Relaxed surfaces of In8Se6Ni (Pnnm)

Miller indices refer to the conventional cell with roughly a = 12.4 Å, b = 15.3 Å, c = 4.1 Å. A slab's termination, or an adsorbate's site, needn't be the most stable one. Unless it was free, the lattice is the bulk crystal's, which may come from another functional.

A (010) slab (16 In, 2 Ni and 12 Se atoms), relaxed in r2SCAN+rVV10:
30
Lattice="4.0615 0 0 0 12.2271 0 0 0 30.5278" pbc="T T F"
Se 2.031 10.686 7.308
In 2.031 7.74 8.008
In 0 11.534 8.718
Se 2.031 2.056 9.948
In 2.031 4.996 10.023
Se 0 8.001 10.065
Ni 0 6.091 11.325
In 0 10.43 11.268
In 0 1.699 11.627
In 2.031 7.314 12.579
Se 0 4.269 12.728
Se 2.031 10.135 12.902
In 0 0.5 14.209
In 2.031 4.4 14.547
Se 0 7.991 15.142
Se 2.031 1.878 15.386
In 0 10.514 15.981
In 2.031 6.613 16.318
Se 0 4.021 17.626
Se 2.031 10.382 17.8
In 0 1.2 17.949
In 2.031 7.813 18.901
Ni 2.031 12.205 19.203
In 2.031 4.317 19.26
Se 2.031 1.888 20.463
In 0 11.11 20.504
Se 0 8.17 20.58
In 2.031 5.42 21.81
In 0 1.627 22.52
Se 0 4.573 23.22

A (120) slab (32 In, 4 Ni and 24 Se atoms), relaxed in r2SCAN+rVV10 with the first 23 atoms held:
60
Lattice="4.0615 0 0 0 29.0963 0 0 0 27.8963" pbc="T T F"
Se 2.031 15.566 11.524
Se 2.031 19.848 11.592
In 2.031 26.057 12.122
In 2.031 22.41 12.206
In 0 0.499 12.418
Se 0 12.176 12.546
In 2.031 9.187 12.623
Se 0 7.348 12.913
In 0 17.983 13.363
Ni 2.031 16.281 13.732
Se 2.031 28.465 13.668
Se 2.031 4.096 13.796
In 0 14.579 14.101
Se 0 25.214 14.551
In 2.031 23.374 14.841
Se 0 20.385 14.918
In 0 2.966 15.045
In 2.031 6.504 15.342
In 2.031 10.152 15.257
Se 2.031 12.714 15.871
Se 2.031 16.996 15.939
In 0 0.533 16.422
In 2.031 19.713 16.463
Se 2.031 22.92 7.229
Se 0 14.651 7.808
Se 0 10.483 8.335
In 2.031 12.861 8.388
In 0 21.74 8.381
In 2.031 28.571 8.443
In 2.031 25.39 8.752
Se 2.031 2.172 9.085
Se 2.031 6.734 9.28
In 2.031 9.384 9.761
In 0 16.38 9.823
In 0 19.293 9.813
Se 0 27.825 10.31
Ni 0 25.558 10.481
In 0 2.827 10.701
In 0 5.72 10.71
Se 0 23.287 10.685
In 2.031 12.847 11.093
In 0 26.885 16.517
Se 0 9.214 16.794
Ni 0 6.927 17.023
Se 0 4.641 17.211
In 0 13.208 17.636
In 0 16.05 17.557
In 2.031 23.013 17.647
Se 2.031 25.844 17.947
Se 2.031 1.098 18.283
In 2.031 7.216 18.711
In 2.031 3.954 19.105
In 0 10.78 19.069
Se 0 22.571 19.282
In 2.031 19.443 19.371
Se 0 17.571 19.621
In 0 28.297 19.823
Ni 2.031 26.544 20.072
Se 2.031 9.627 20.254
In 0 25.056 20.656

A (110) slab (32 In, 4 Ni and 24 Se atoms), relaxed in r2SCAN+rVV10 with the first 42 atoms held:
60
Lattice="4.0615 0 0 0 19.9522 0 0 0 36.5227" pbc="T T F"
In 2.031 11.459 11.703
Se 2.031 5.338 12.596
In 2.031 14.928 12.834
Se 0 8.978 12.91
In 0 19.488 13.213
Ni 2.031 1.263 13.43
Ni 0 11.239 13.43
In 0 2.991 13.647
In 2.031 7.551 14.027
Se 0 13.5 13.951
Se 2.031 17.141 14.264
In 2.031 11.02 15.158
Se 2.031 1.205 15.75
Se 0 4.741 15.912
In 0 17.011 16.122
In 0 14.259 16.613
In 2.031 7.586 16.832
In 0 19.72 16.854
In 2.031 3.594 17.146
Se 0 9.418 17.169
Se 2.031 12.778 17.416
Se 2.031 17.194 19.107
Se 0 0.602 19.353
In 2.031 6.426 19.376
In 2.031 2.434 19.691
In 0 10.252 19.669
In 0 15.713 19.91
In 0 12.961 20.401
Se 0 5.279 20.611
Se 2.031 8.815 20.773
In 2.031 18.952 21.365
Se 2.031 12.831 22.259
In 2.031 2.468 22.496
Se 0 16.471 22.572
In 0 7.028 22.875
Ni 2.031 8.756 23.092
Ni 0 18.732 23.092
In 0 10.484 23.31
Se 0 1.041 23.613
In 2.031 15.044 23.689
Se 2.031 4.681 23.926
In 2.031 18.513 24.82
In 2.031 0.232 7.187
Se 0 2.066 7.479
Se 2.031 9.702 9.47
In 2.031 18.851 9.774
In 0 2.784 9.943
In 0 8.238 10.234
In 0 5.484 10.763
Se 2.031 1.377 11.133
Se 0 17.737 11.067
Se 2.031 8.643 25.389
Se 0 12.235 25.455
In 0 4.536 25.76
In 0 1.781 26.289
In 0 7.235 26.579
In 2.031 11.121 26.749
Se 2.031 0.318 27.053
Se 0 7.954 29.044
In 2.031 9.788 29.336

A (100) slab (16 In, 2 Ni and 12 Se atoms), relaxed in r2SCAN+rVV10:
30
Lattice="4.0615 0 0 0 15.7667 0 0 0 24.496" pbc="T T F"
Se 0 3.625 7.126
Se 0 14.544 7.055
Se 0 9.189 7.432
In 2.031 13.025 7.893
In 2.031 1.29 8.021
In 2.031 7.598 7.981
In 2.031 4.765 8.382
Ni 0 15.63 9.146
In 2.031 10.648 9.52
In 2.031 14.419 10.489
Se 0 1.388 10.869
In 2.031 3.356 10.887
In 2.031 8.264 11.101
Se 0 11.863 11.052
Se 0 6.553 11.329
Se 2.031 14.436 13.167
In 0 0.38 13.395
Se 2.031 3.98 13.444
Se 2.031 9.272 13.627
In 0 11.239 13.609
In 0 6.536 14.007
In 0 2.765 14.976
Ni 2.031 7.747 15.35
In 0 12.649 16.114
In 0 9.173 16.475
In 0 15.482 16.515
In 0 5.142 16.603
Se 2.031 1.306 17.064
Se 2.031 6.661 17.441
Se 2.031 11.508 17.37

A (230) slab (48 In, 6 Ni and 36 Se atoms), relaxed in r2SCAN+rVV10 with the first 51 atoms held:
90
Lattice="4.0615 0 0 0 48.3722 0 0 0 30.1967" pbc="T T F"
Se 2.031 24.089 11.405
Se 2.031 7.959 11.475
Se 2.031 40.427 11.5
In 2.031 26.709 12.296
In 2.031 10.413 12.434
In 0 20.101 12.598
In 0 39.136 12.583
In 2.031 14.038 12.85
In 0 22.901 12.774
In 0 5.87 12.973
Ni 2.031 4.133 13.106
In 0 2.396 13.238
In 0 33.736 13.438
In 2.031 42.6 13.362
In 0 17.502 13.628
In 0 36.537 13.614
In 2.031 46.225 13.777
In 2.031 29.929 13.915
Se 2.031 0.307 14.737
Se 2.031 16.211 14.711
Se 0 8.036 14.843
Se 2.031 32.549 14.807
In 2.031 26.08 15.021
Se 0 40.411 15.04
Se 0 12.87 15.141
Se 0 24.218 15.056
Ni 0 42.73 15.098
In 2.031 11.008 15.176
Se 0 45.049 15.157
Se 2.031 4.539 15.39
Se 0 29.052 15.354
Se 2.031 20.877 15.485
Se 2.031 36.781 15.46
In 2.031 7.159 16.281
In 2.031 39.235 16.419
In 0 0.551 16.583
In 0 19.586 16.569
In 0 3.351 16.759
In 2.031 42.86 16.835
In 0 34.692 16.959
Ni 2.031 32.955 17.091
In 0 31.218 17.223
In 2.031 23.05 17.347
In 0 14.186 17.423
In 0 16.987 17.599
In 0 46.324 17.614
In 2.031 26.675 17.763
In 2.031 10.379 17.901
Se 2.031 29.129 18.722
Se 2.031 45.033 18.697
Se 2.031 12.999 18.792
Se 0 3.76 7.113
In 2.031 1.931 7.239
Se 2.031 11.716 7.569
In 0 10.401 8.552
In 0 4.992 9.385
In 2.031 13.956 9.43
In 0 7.807 9.648
In 2.031 17.197 9.649
In 2.031 1.116 10.013
Se 2.031 3.821 10.824
Se 2.031 19.67 10.856
Se 0 11.54 11.07
Se 0 27.963 11.111
Se 0 32.393 11.068
Ni 0 13.816 11.176
Se 0 16.081 11.32
In 2.031 30.592 11.298
Se 0 0.254 11.478
Se 0 36.84 18.714
Se 0 20.923 18.948
Se 0 4.57 19.071
In 2.031 6.41 19.053
Ni 0 23.214 19.071
Se 0 25.512 19.155
Se 0 9.606 19.425
Se 2.031 33.283 19.371
Se 2.031 17.251 19.542
In 2.031 35.986 20.184
In 0 29.312 20.539
In 2.031 19.981 20.732
In 2.031 23.268 20.781
In 0 32.121 20.813
In 0 15.182 20.874
Ni 2.031 13.388 20.985
In 0 11.801 21.257
In 0 26.722 21.627
Se 2.031 25.432 22.656
In 2.031 35.188 22.966
Se 0 33.353 23.081

A (130) slab (48 In, 6 Ni and 36 Se atoms), relaxed in r2SCAN+rVV10 with the first 60 atoms held:
90
Lattice="4.0615 0 0 0 39.9262 0 0 0 32.2434" pbc="T T F"
In 2.031 0.034 11.532
Se 2.031 7.349 11.998
Se 2.031 20.425 11.971
In 2.031 23.192 12.037
Se 2.031 33.749 12.04
In 2.031 36.378 12.22
In 2.031 13.563 12.435
Se 2.031 16.191 12.615
In 2.031 26.749 12.618
Se 2.031 2.666 12.657
Se 2.031 29.516 12.684
In 2.031 9.98 13.124
In 0 6.442 13.418
In 0 19.702 13.633
Se 0 12.854 14.103
In 0 32.204 14.096
Se 0 39.532 14.067
In 0 16.977 14.304
Se 0 26.343 14.253
Ni 0 10.624 14.742
Ni 2.031 30.587 14.742
In 2.031 37.766 14.659
In 2.031 23.408 14.825
In 0 4.27 15.18
Se 0 34.831 15.23
Se 0 8.393 15.381
Se 0 21.642 15.417
In 0 28.97 15.388
In 0 1.546 15.851
In 0 14.806 16.065
In 2.031 11.268 16.36
Se 2.031 18.582 16.827
Se 2.031 31.658 16.8
Se 2.031 5.056 16.868
In 2.031 34.425 16.866
In 2.031 7.685 17.049
In 2.031 24.796 17.263
Se 2.031 27.425 17.444
In 2.031 37.982 17.447
Se 2.031 0.823 17.512
Se 2.031 13.899 17.485
In 2.031 21.213 17.952
In 0 17.675 18.247
In 0 30.935 18.462
In 0 3.511 18.924
Se 0 10.839 18.896
Se 0 24.088 18.932
In 0 28.211 19.132
Se 0 37.576 19.082
In 2.031 9.073 19.487
Ni 2.031 1.894 19.57
Ni 0 21.857 19.57
In 2.031 34.641 19.654
In 0 15.504 20.009
Se 0 6.138 20.059
In 0 0.277 20.217
Se 0 19.627 20.209
Se 0 32.875 20.245
In 0 12.779 20.679
In 0 26.039 20.894
Se 2.031 36.01 7.235
In 2.031 1.739 7.257
Se 2.031 4.78 7.391
In 2.031 38.616 8.314
In 0 35.056 8.596
In 0 5.076 8.987
Se 0 28.034 9.134
Se 0 1.498 9.313
In 2.031 26.32 9.943
Ni 0 39.216 9.917
Se 0 23.966 10.427
In 0 32.877 10.393
Se 0 37.013 10.561
In 0 30.021 10.877
In 0 3.435 11.205
In 2.031 22.451 21.17
Se 2.031 2.958 21.578
In 2.031 5.677 21.636
Se 2.031 16.324 21.77
Se 2.031 11.969 22.22
In 2.031 19.277 22.182
In 2.031 9.18 22.327
Se 2.031 25.117 22.26
In 0 1.621 23.146
In 0 14.716 23.649
Se 0 8.959 24
Ni 2.031 13.023 24.195
In 2.031 5.179 24.367
In 0 11.652 25.019
Se 0 3.8 25.238
